Relaxed surfaces of Li2CaSnS4 (I-42m)

Miller indices refer to the conventional cell with roughly a = 6.5 Å, c = 7.5 Å. A slab's termination, or an adsorbate's site, needn't be the most stable one. Unless it was free, the lattice is the bulk crystal's, which may come from another functional.

A (001) slab (3 Ca, 6 Li, 12 S and 3 Sn atoms), relaxed in r2SCAN+rVV10:
24
Lattice="6.5266 0 0 0 6.5266 0 0 0 26.8572" pbc="T T F"
Li 0 3.263 7.673
S 1.716 1.79 8.153
S 4.811 4.737 8.153
Sn 3.263 3.263 9.266
Ca 0 0 9.805
S 4.625 1.894 10.721
S 1.902 4.633 10.721
Li 3.263 0 11.33
Li 0 3.263 11.353
S 1.402 1.404 12.104
S 5.124 5.123 12.104
Sn 0 0 13.429
Ca 3.263 3.263 13.429
S 5.124 1.404 14.753
S 1.402 5.123 14.753
Li 3.263 0 15.527
Li 0 3.263 15.505
S 1.902 1.894 16.136
S 4.625 4.633 16.136
Ca 0 0 17.052
Sn 3.263 3.263 17.592
S 4.811 1.79 18.705
S 1.716 4.737 18.705
Li 0 3.263 19.184

A (101) slab (6 Ca, 12 Li, 24 S and 6 Sn atoms), relaxed in r2SCAN+rVV10 with the first 18 atoms held:
48
Lattice="6.5266 0 0 0 10.2407 0 0 0 30.1081" pbc="T T F"
Ca 3.263 0.961 12.539
Ca 0 6.081 12.539
S 1.855 3.882 13.127
S 5.118 9.002 13.127
Li 0 2.481 13.797
Li 3.263 7.601 13.797
S 1.409 0.796 14.81
S 4.672 5.916 14.81
Sn 3.263 4.001 15.054
Sn 0 9.122 15.054
S 4.672 2.086 15.298
S 1.409 7.207 15.298
Li 3.263 0.401 16.311
Li 0 5.522 16.311
S 1.855 4.121 16.981
S 5.118 9.241 16.981
Ca 0 1.922 17.569
Ca 3.263 7.042 17.569
S 5.513 2.721 7.853
S 1.718 8.241 7.969
Ca 0.129 0.223 8.162
Li 0.109 6.625 8.768
Li 3.689 1.919 9.232
Sn 0.037 3.175 9.942
Sn 3.141 8.122 9.902
S 4.614 10.055 9.885
S 1.358 5.111 10.004
S 1.535 1.283 10.246
S 4.716 6.36 10.184
Li 3.306 4.688 11.289
Li 0.009 9.729 11.377
S 5.044 3.083 11.804
S 1.852 8.304 11.921
S 1.852 9.939 18.187
S 5.044 4.92 18.304
Li 0.009 8.514 18.731
Li 3.306 3.315 18.819
S 4.716 1.643 19.925
S 1.535 6.72 19.862
S 1.358 2.891 20.104
Sn 0.037 4.828 20.166
S 4.614 8.188 20.223
Sn 3.141 10.121 20.207
Li 3.689 6.083 20.876
Li 0.109 1.378 21.34
Ca 0.129 7.78 21.946
S 1.718 10.002 22.14
S 5.513 5.282 22.255

A (103) slab (5 Ca, 10 Li, 20 S and 5 Sn atoms), relaxed in r2SCAN+rVV10 with the first 13 atoms held:
40
Lattice="6.5266 0 0 3.2633 10.5551 0 0 0 27.3067" pbc="T T F"
Sn 3.263 5.977 11.78
Li 3.263 9.741 12.39
S 1.855 0.736 12.468
S 4.672 7.777 12.477
Ca 6.527 2.95 12.999
S 1.855 5.164 13.531
S 7.935 8.678 13.522
Li 6.527 6.714 13.609
Sn 6.527 10.478 14.219
Li 3.263 3.688 14.829
S 4.672 1.723 14.917
S 5.118 5.238 14.908
Ca 3.263 7.452 15.439
S 4.942 2.335 7.493
S 4.67 10.131 8.425
Li 3.158 1.186 8.567
Ca 3.731 4.608 8.594
S 5.418 6.658 8.555
Li 3.596 8.025 8.557
Sn 6.443 1.348 9.05
S 1.515 3.023 9.825
Li 6.685 5.106 9.77
S 8.506 6.683 9.884
Ca 6.339 8.599 10.316
S 4.963 0.428 10.736
S 4.729 4.125 11.181
Li 3.317 2.158 11.266
S 1.323 2.632 15.867
Li 6.549 0.632 15.954
S 5.219 9.555 16.039
Sn 6.458 4.413 16.754
S 8.084 6.098 17.293
S 8.48 9.797 17.486
Ca 3.428 1.511 17.556
Li 6.794 8.027 17.673
S 4.979 3.627 18.437
Li 3.425 5.439 18.615
Sn 4.029 9.615 18.645
S 4.756 7.407 18.762
S 1.773 0.85 19.649
